Relaxed surfaces of Cu2BSn2Li4AlS10 (P2221)

Miller indices refer to the conventional cell with roughly a = 26.7 Å, b = 5.4 Å, c = 5.4 Å. A slab's termination, or an adsorbate's site, needn't be the most stable one. Unless it was free, the lattice is the bulk crystal's, which may come from another functional.

A (310) slab (6 Al, 6 B, 12 Cu, 24 Li, 60 S and 12 Sn atoms), relaxed in r2SCAN with the first 58 atoms held:
120
Lattice="5.3582 0 0 0 31.3667 0 0 0 29.3919" pbc="T T F"
Li 2.679 5.526 11.398
S 3.918 23.639 11.508
Cu 0 15.407 11.741
S 3.95 7.553 11.767
Cu 0 30.912 11.847
Li 2.679 25.595 11.901
Li 2.679 9.471 12.164
S 1.358 17.196 12.231
S 4.218 27.45 12.199
S 1.539 1.171 12.592
S 4.037 11.425 12.56
Li 0 19.15 12.627
Li 0 3.026 12.89
Cu 2.679 29.076 12.943
Cu 2.679 13.214 13.05
S 1.271 21.068 13.024
S 1.238 4.982 13.283
Li 0 23.095 13.393
Li 0 7.003 13.637
S 4.019 15.024 13.59
S 1.441 25.012 13.809
S 4.019 30.826 13.79
S 1.408 8.909 14.04
Al 2.679 16.805 14.026
B 2.679 0.898 14.16
Sn 0 26.791 14.307
Sn 0 10.711 14.544
S 4 18.571 14.535
S 3.819 2.407 14.664
S 1.14 28.96 14.727
Sn 2.679 20.656 14.848
S 1.321 12.796 14.857
Sn 2.679 4.576 15.085
B 0 30.469 15.232
Al 0 14.561 15.365
S 4.087 22.458 15.352
S 1.34 0.54 15.602
S 4.12 6.355 15.583
S 1.34 16.343 15.801
Li 2.679 24.364 15.755
Li 2.679 8.272 15.999
S 3.918 26.384 16.109
Cu 0 18.153 16.342
Cu 0 2.291 16.448
S 3.95 10.299 16.368
Li 2.679 28.34 16.502
Li 2.679 12.216 16.765
S 1.358 19.941 16.832
S 4.218 30.196 16.8
S 1.539 3.916 17.193
S 4.037 14.171 17.161
Li 0 21.896 17.228
Cu 2.679 0.455 17.544
Li 0 5.772 17.491
S 1.271 23.814 17.625
Cu 2.679 15.959 17.651
S 1.238 7.728 17.884
Li 0 25.84 17.994
S 1.699 14.451 7.39
S 2.063 29.887 7.821
Li 0.301 16.244 8.04
Cu 0.123 13.213 8.061
Cu 0.267 28.809 8.092
S 1.424 18.299 8.292
Li 0.374 0.17 8.364
S 1.372 2.268 8.591
S 1.372 22.398 8.933
S 3.925 12.126 9.043
Li 0.198 20.21 8.97
Li 0.17 4.171 9.222
S 1.441 6.232 9.229
Al 2.656 14.014 9.318
S 4.032 28.058 9.291
B 2.754 29.568 9.539
S 4.049 15.781 9.889
Sn 0.247 24.089 10.001
S 1.153 26.313 10.012
S 1.338 10.067 10.135
S 3.935 31.086 10.068
Sn 2.698 17.826 10.194
Sn 0.322 7.927 10.277
Sn 2.701 1.815 10.459
S 4.062 19.689 10.731
B 0.015 27.77 10.674
Al 5.352 11.839 10.75
S 4.101 3.645 10.997
Li 2.636 21.577 11.027
S 1.394 29.195 11.03
S 1.365 13.595 11.204
S 4.044 17.772 18.188
S 4.073 2.172 18.362
Li 5.315 9.789 18.365
S 1.422 27.721 18.395
Al 2.673 19.527 18.642
B 2.694 3.596 18.718
S 1.383 11.677 18.66
Sn 0.022 29.551 18.933
Sn 3.001 23.44 19.115
Sn 0.019 13.541 19.198
S 1.256 0.281 19.323
S 4.017 21.3 19.257
S 3.833 5.053 19.38
Sn 2.926 7.277 19.391
S 1.37 15.585 19.503
B 0.075 1.798 19.853
S 1.353 3.309 20.101
Al 5.335 17.352 20.074
S 4.12 25.135 20.163
Li 2.849 27.196 20.17
S 1.245 19.241 20.349
Li 2.877 11.156 20.422
S 4.051 8.969 20.459
S 4.051 29.099 20.801
Li 3.053 31.197 21.028
S 4.104 13.068 21.1
Cu 2.946 2.557 21.3
Cu 2.802 18.153 21.331
Li 2.98 15.123 21.352
S 4.742 1.48 21.571
S 4.378 16.916 22.001

A (201) slab (6 Al, 6 B, 12 Cu, 24 Li, 60 S and 12 Sn atoms), relaxed in r2SCAN with the first 52 atoms held:
120
Lattice="5.358 0 0 0 28.9886 0 0 0 29.0641" pbc="T T F"
S 4.021 12.616 11.402
S 1.206 27.622 11.411
Cu 2.679 1.984 11.517
Cu 0 16.671 11.594
S 1.34 6.097 11.821
S 4.002 21.047 11.967
Li 2.679 10.743 12.119
Li 0 25.714 12.308
S 4.303 0.495 12.367
Li 0 4.265 12.425
S 1.392 14.99 12.367
Li 2.679 19.236 12.614
S 4.002 8.932 12.766
S 1.34 23.882 12.912
Cu 0 13.308 13.139
Cu 2.679 27.995 13.216
S 1.206 2.357 13.322
S 4.021 17.363 13.331
Li 2.679 7.082 13.545
Li 0 22.019 13.721
S 1.337 11.612 13.926
B 0 0.971 13.998
S 4.018 5.181 14.122
Al 2.679 15.708 14.094
S 1.356 20.108 14.329
S 4.151 26.484 14.271
Sn 0 9.609 14.551
Sn 2.679 24.533 14.722
S 3.966 13.999 14.856
S 1.055 28.493 14.856
Sn 2.679 3.466 14.99
Sn 0 18.389 15.161
S 4.151 1.514 15.441
S 1.356 7.891 15.382
Al 2.679 12.29 15.617
S 4.018 22.817 15.59
B 0 27.027 15.714
S 1.337 16.386 15.786
Li 0 5.98 15.99
Li 2.679 20.916 16.166
S 4.021 10.635 16.381
S 1.206 25.641 16.39
Cu 2.679 0.003 16.496
Cu 0 14.691 16.573
S 1.34 4.116 16.799
S 4.002 19.067 16.945
Li 2.679 8.762 17.097
S 1.392 13.009 17.345
Li 0 23.733 17.287
S 4.303 27.503 17.345
Li 0 2.284 17.403
Li 2.679 17.255 17.593
Li 2.977 13.119 7.336
S 1.496 17.173 7.264
Li 4.418 4.94 7.472
Li 1.585 19.871 7.51
S 4.249 2.4 7.592
S 4.161 11.15 7.576
S 1.463 26.238 7.708
Li 0.566 28.519 7.723
S 3.948 19.362 8.283
S 1.117 4.174 8.35
Li 2.899 9.243 8.547
Cu 0.383 15.793 8.56
Li 0.225 24.229 8.694
S 3.816 6.981 8.752
Cu 2.892 1.215 8.932
S 1.347 13.728 8.924
Al 2.636 17.685 9.04
S 1.212 21.96 8.982
B 5.216 2.916 9.099
S 4.201 28.43 9.373
Sn 0.026 11.689 9.519
Sn 2.669 26.53 9.692
Sn 2.516 5.374 9.94
S 3.958 16.006 9.892
S 0.99 1.455 9.954
Sn 5.221 20.346 10.097
S 1.338 9.882 10.278
S 3.989 24.746 10.485
S 4.098 3.569 10.615
Al 2.707 14.316 10.661
S 1.322 18.425 10.807
B 0.008 28.983 10.805
Li 5.276 7.871 10.859
Li 2.58 22.788 11.007
S 3.991 6.923 17.875
S 1.287 21.848 17.99
Cu 2.752 26 18.065
Cu 0.05 11.31 18.164
S 1.302 0.415 18.298
S 4.095 15.366 18.373
Li 2.627 5.034 18.683
S 1.246 9.487 18.945
Li 5.243 19.987 18.897
B 0.04 28.07 18.863
Al 2.65 13.804 19.075
S 4.065 3.154 19.187
S 4.006 24.422 19.187
S 1.353 18.074 19.411
S 0.995 26.476 19.625
Sn 5.32 7.361 19.771
S 3.797 11.913 19.778
Sn 2.52 22.375 19.918
B 0.197 24.848 20.044
Sn 2.746 1.454 20.159
Al 3.002 9.863 20.181
Sn 0.017 16.377 20.366
Cu 2.87 27.1 20.384
S 4.422 28.557 20.453
Cu 0.13 12.913 20.559
S 1.375 5.774 20.671
S 1.565 14.427 20.937
S 3.898 20.812 20.914
Li 0.238 3.649 21.038
Li 2.836 18.646 21.233
S 1.079 23.874 21.284
S 4.094 8.594 21.514
S 1.553 1.898 22.05
S 4.078 16.839 22.184

A (510) slab (6 Al, 6 B, 12 Cu, 24 Li, 60 S and 12 Sn atoms), relaxed in r2SCAN with the first 40 atoms held:
120
Lattice="5.3582 0 0 0 37.9894 0 0 0 24.4494" pbc="T T F"
S 1.14 20.548 10.939
S 1.441 16.495 11.004
Li 0 14.535 11.065
Sn 0 18.342 11.056
B 0 22.135 11.062
S 1.34 23.62 11.073
S 1.321 1.119 11.18
Al 0 2.955 11.247
S 1.34 4.789 11.238
S 1.271 12.479 11.197
Cu 0 6.676 11.324
Li 0 10.522 11.277
S 1.408 35.139 11.33
S 1.358 8.53 11.366
Li 0 33.192 11.4
Sn 0 37.009 11.382
Cu 0 25.523 11.471
S 1.238 31.146 11.546
Li 0 29.153 11.639
S 1.539 27.28 11.8
S 4.218 22.25 12.65
Li 2.679 20.377 12.811
S 3.918 18.384 12.903
Li 2.679 16.338 13.049
Cu 2.679 24.007 12.979
S 4.037 3.011 13.083
Cu 2.679 4.865 13.125
Sn 2.679 12.521 13.067
S 4.087 14.391 13.12
Li 2.679 1.019 13.172
S 4.019 6.752 13.211
Al 2.679 8.586 13.203
S 4 10.422 13.269
S 3.95 37.051 13.252
S 4.019 25.911 13.376
B 2.679 27.395 13.387
Sn 2.679 31.188 13.393
S 4.12 33.035 13.445
Li 2.679 34.995 13.385
S 3.819 28.982 13.51
S 1.253 12.826 6.946
S 0.951 16.905 7.039
S 1.432 1.019 7.135
S 1.269 35.337 7.243
S 1.402 8.634 7.272
S 1.149 19.875 7.284
S 1.368 31.367 7.277
S 1.571 4.675 7.411
Li 0.232 6.572 7.523
Li 0.15 10.626 7.473
S 1.331 27.307 7.649
Sn 0.127 14.681 7.699
B 0.217 18.462 7.788
Li 0.13 29.302 7.766
S 1.949 23.51 7.85
Al 0.417 37.312 7.919
Cu 0.44 2.859 8.021
Li 0.287 25.189 7.953
Sn 0.29 33.254 8.002
Cu 0.521 21.838 8.157
Li 2.604 16.63 8.949
S 4.083 18.479 8.904
Li 2.572 12.416 9.123
Cu 2.619 20.367 9.138
Cu 2.434 1.141 9.173
Sn 2.675 8.624 9.235
S 3.742 14.572 9.224
Al 2.619 4.765 9.302
S 4.038 10.574 9.312
Li 2.711 35.274 9.326
S 4.031 37.256 9.291
S 4.005 2.905 9.423
S 4.036 6.591 9.437
B 2.696 23.654 9.532
Li 2.613 31.066 9.501
S 3.856 33.219 9.479
S 4.085 22.152 9.584
Sn 2.669 27.343 9.568
S 4.092 29.242 9.635
S 3.894 25.227 9.703
S 1.215 24.303 14.746
S 1.413 20.288 14.815
Li 5.292 18.464 14.948
Sn 5.348 22.187 14.881
B 0.017 25.876 14.917
S 1.406 27.378 14.866
S 1.357 4.95 15.012
S 1.326 8.636 15.026
S 1.177 16.311 14.97
S 1.359 0.966 15.137
Al 5.298 6.775 15.148
Li 0.032 14.256 15.124
Sn 5.354 2.916 15.214
S 1.352 12.274 15.159
S 1.062 34.959 15.225
Cu 5.113 10.4 15.276
Cu 5.298 29.163 15.311
Li 5.251 37.114 15.327
S 1.404 31.052 15.545
Li 5.284 32.9 15.501
Cu 3.2 27.692 16.292
Cu 3.12 8.682 16.429
Sn 2.969 16.276 16.447
Al 3.096 12.218 16.531
Li 2.966 24.341 16.497
S 4.628 26.02 16.599
Li 2.81 20.228 16.684
B 2.897 31.068 16.661
S 4.01 22.223 16.8
Sn 2.806 34.849 16.75
Li 2.911 4.969 16.926
Li 2.83 0.914 16.976
S 4.25 6.865 17.038
S 4.081 2.906 17.177
S 3.948 14.193 17.206
S 4.047 18.163 17.172
S 3.828 29.655 17.165
S 4.111 10.521 17.314
S 3.63 32.625 17.41
S 3.932 36.704 17.504

A (111) slab (6 Al, 6 B, 12 Cu, 24 Li, 60 S and 12 Sn atoms), relaxed in r2SCAN with the first 40 atoms held:
120
Lattice="7.5775 0 0 3.7889 27.2003 0 0 0 25.0103" pbc="T T F"
Li 7.577 6.373 10.892
Li 3.789 6.492 10.909
S 5.72 7.917 11.049
Li 5.683 20.444 10.958
Li 9.472 20.564 10.975
S 3.86 21.992 11.104
S 1.857 7.9 11.167
S 7.506 21.972 11.245
Al 3.789 12.042 11.689
Cu 7.577 12.072 11.693
Cu 5.683 25.877 11.722
B 9.472 25.901 11.726
S 11.165 26.964 11.672
S 5.646 13.341 11.835
S 1.931 13.331 11.908
S 7.779 26.908 12.071
Li 5.683 3.226 12.362
Sn 1.894 3.43 12.391
Li 3.789 17.334 12.434
S 3.86 4.7 12.497
Sn 7.577 17.487 12.455
S 7.506 4.68 12.639
S 9.532 18.769 12.598
S 5.623 18.759 12.671
Sn 5.683 8.921 13.163
Li 1.894 9.074 13.185
Sn 3.789 22.979 13.228
S 9.519 24.642 13.224
Li 7.577 23.183 13.256
S 3.803 10.537 13.379
S 7.563 10.534 13.402
S 5.636 24.577 13.69
B 3.789 0.507 13.893
Cu 7.577 0.531 13.896
Cu 5.683 14.337 13.925
Al 9.472 14.366 13.929
S 2.129 1.542 13.991
S 5.448 1.529 14.084
S 3.777 15.607 14.119
S 7.589 15.611 14.09
S 2.873 8.66 7.304
Li 7.826 20.766 7.531
Li 1.7 6.607 7.64
Li 4.548 6.973 7.62
S 6.923 6.981 7.624
S 5.452 20.841 7.64
S 9.029 22.869 7.586
S 3.32 0.166 7.845
Sn 5.469 3.559 7.843
S 2.021 13.954 7.826
Li 3.09 21.056 7.89
Sn 3.627 17.589 8.002
S 5.865 13.898 8.2
S 0.238 0.206 8.447
Li 1.661 3.76 8.549
Cu 3.822 12.909 8.548
S 3.576 5.068 8.579
Al 7.86 13.001 8.67
S 9.406 19.257 8.657
B 5.725 26.587 8.657
S 7.25 5.246 8.787
Li 7.537 17.913 8.782
S 5.507 19.166 8.918
Cu 9.047 27.066 8.892
Li 5.929 9.354 9.204
Li 3.548 23.599 9.312
Sn 2.177 9.447 9.399
Sn 7.727 23.495 9.471
S 5.649 24.92 9.529
S 7.745 10.949 9.577
S 4.036 11.027 9.721
S 5.791 1.991 10.032
Cu 9.498 14.74 9.983
S 9.439 25.169 10.025
Cu 3.285 0.773 10.144
B 7.444 1.029 10.147
Al 5.597 14.947 10.184
S 1.505 2.158 10.323
S 3.76 16.205 10.268
S 7.565 16.115 10.367
Li 3.82 5.665 14.819
Li 7.504 5.839 14.773
Li 9.464 19.787 14.809
S 1.93 7.367 14.927
S 5.623 7.374 14.934
Li 5.585 19.838 14.861
S 7.579 21.378 14.88
S 3.692 21.414 14.983
S 7.39 26.442 15.344
Al 7.492 11.563 15.436
B 5.686 25.441 15.42
S 1.838 12.745 15.522
Cu 9.49 25.142 15.522
Cu 3.685 11.268 15.599
S 5.569 12.725 15.611
S 3.994 26.399 15.701
Sn 5.682 2.848 16.268
S 7.657 4.072 16.331
Sn 3.7 16.971 16.307
Li 1.925 2.646 16.379
Sn 2.116 9.098 16.441
Sn 7.847 23.099 16.388
S 5.695 18.143 16.528
Li 7.573 16.725 16.582
S 9.361 18.239 16.617
S 3.763 4.09 16.701
Li 3.942 22.767 16.842
Li 5.76 8.665 16.852
S 5.83 24.311 16.964
B 0.185 0.306 17.218
S 7.649 10.139 17.182
Cu 3.675 0.341 17.302
Cu 9.283 14.148 17.264
Al 5.667 14.223 17.289
S 3.933 10.054 17.52
S 9.634 24.044 17.519
S 6.027 0.874 17.782
S 3.694 15.03 17.893
S 1.614 0.852 18.113
S 7.456 14.885 18.219
